Relaxed crystal structures

Y4ZrNi25 (Cmmm), relaxed in r2SCAN:
{"group": "Cmmm", "cell": {"a": 4.812, "b": 41.717, "c": 3.913}, "sites": [["Y", "4i", 0, 0.1996, 0], ["Y", "4i", 0, 0.4012, 0], ["Zr", "2a", 0, 0, 0], ["Ni", "2c", 0.5, 0, 0.5], ["Ni", "4f", 0.25, 0.25, 0.5], ["Ni", "4i", 0, 0.0642, 0], ["Ni", "4i", 0, 0.1324, 0], ["Ni", "4i", 0, 0.2667, 0], ["Ni", "4i", 0, 0.3341, 0], ["Ni", "4i", 0, 0.4684, 0], ["Ni", "4j", 0, 0.0988, 0.5], ["Ni", "4j", 0, 0.3004, 0.5], ["Ni", "8q", 0.2463, 0.0482, 0.5], ["Ni", "8q", 0.25, 0.1491, 0.5]]}

ZrTiNi6 (P63/mmc), relaxed in r2SCAN:
{"group": "P6_3/mmc", "cell": {"a": 5.156, "c": 8.408}, "sites": [["Ti", "2a", 0, 0, 0], ["Zr", "2c", "1/3", "2/3", 0.25], ["Ni", "6g", 0.5, 0, 0], ["Ni", "6h", 0.8273, 0.6546, 0.25]]}

ZrTa8Ni18 (I4/mmm), relaxed in r2SCAN:
{"group": "I4/mmm", "cell": {"a": 9.472, "c": 7.852}, "sites": [["Zr", "2a", 0, 0, 0], ["Ta", "8i", 0.3342, 0, 0], ["Ta", "8h", 0.3337, 0.3337, 0], ["Ni", "4e", 0, 0, 0.3368], ["Ni", "16n", 0, 0.3325, 0.3335], ["Ni", "16m", 0.3294, 0.3294, 0.3338]]}

Zr3Ni6Si2 (Im-3m), relaxed in r2SCAN:
{"group": "Im-3m", "cell": {"a": 8.435}, "sites": [["Zr", "12e", 0.2809, 0, 0], ["Ni", "24h", 0, 0.3357, 0.3357], ["Si", "8c", 0.25, 0.25, 0.25]]}

Hf3ZrNi4 (Imm2), relaxed in r2SCAN:
{"group": "Imm2", "cell": {"a": 8.095, "b": 3.224, "c": 9.88}, "sites": [["Zr", "2a", 0, 0, 0.139], ["Hf", "2b", 0, 0.5, 0.6389], ["Hf", "4c", 0.2495, 0, 0.8606], ["Ni", "2a", 0, 0, 0.4164], ["Ni", "2b", 0, 0.5, 0.915], ["Ni", "4c", 0.2491, 0, 0.5829]]}

Zr5TaNi6 (Amm2), relaxed in r2SCAN:
{"group": "Amm2", "cell": {"a": 4.02, "b": 9.73, "c": 9.927}, "sites": [["Ta", "2a", 0, 0, 0.14], ["Zr", "4d", 0, 0.3307, 0.141], ["Zr", "2b", 0.5, 0, 0.8639], ["Zr", "4e", 0.5, 0.3334, 0.8631], ["Ni", "2a", 0, 0, 0.4135], ["Ni", "4d", 0, 0.3392, 0.4252], ["Ni", "2b", 0.5, 0, 0.5831], ["Ni", "4e", 0.5, 0.3481, 0.5896]]}

Hf11ZrNi12 (Imm2), relaxed in r2SCAN:
{"group": "Imm2", "cell": {"a": 8.093, "b": 9.653, "c": 9.846}, "sites": [["Zr", "2a", 0, 0, 0.1397], ["Hf", "4d", 0, 0.3339, 0.1392], ["Hf", "2b", 0, 0.5, 0.639], ["Hf", "4d", 0, 0.1664, 0.6394], ["Hf", "4c", 0.2514, 0, 0.86], ["Hf", "8e", 0.249, 0.3333, 0.861], ["Ni", "2a", 0, 0, 0.4174], ["Ni", "4d", 0, 0.3323, 0.4159], ["Ni", "2b", 0, 0.5, 0.9161], ["Ni", "4d", 0, 0.1662, 0.9158], ["Ni", "4c", 0.2503, 0, 0.5838], ["Ni", "8e", 0.2494, 0.3322, 0.5834]]}

HfZrNi2 (Pmc21), relaxed in r2SCAN:
{"group": "Pmc2_1", "cell": {"a": 4.147, "b": 5.043, "c": 6.233}, "sites": [["Zr", "2a", 0, 0.8935, 0.181], ["Hf", "2b", 0.5, 0.6059, 0.8157], ["Ni", "2a", 0, 0.3967, 0.0382], ["Ni", "2b", 0.5, 0.1091, 0.9599]]}
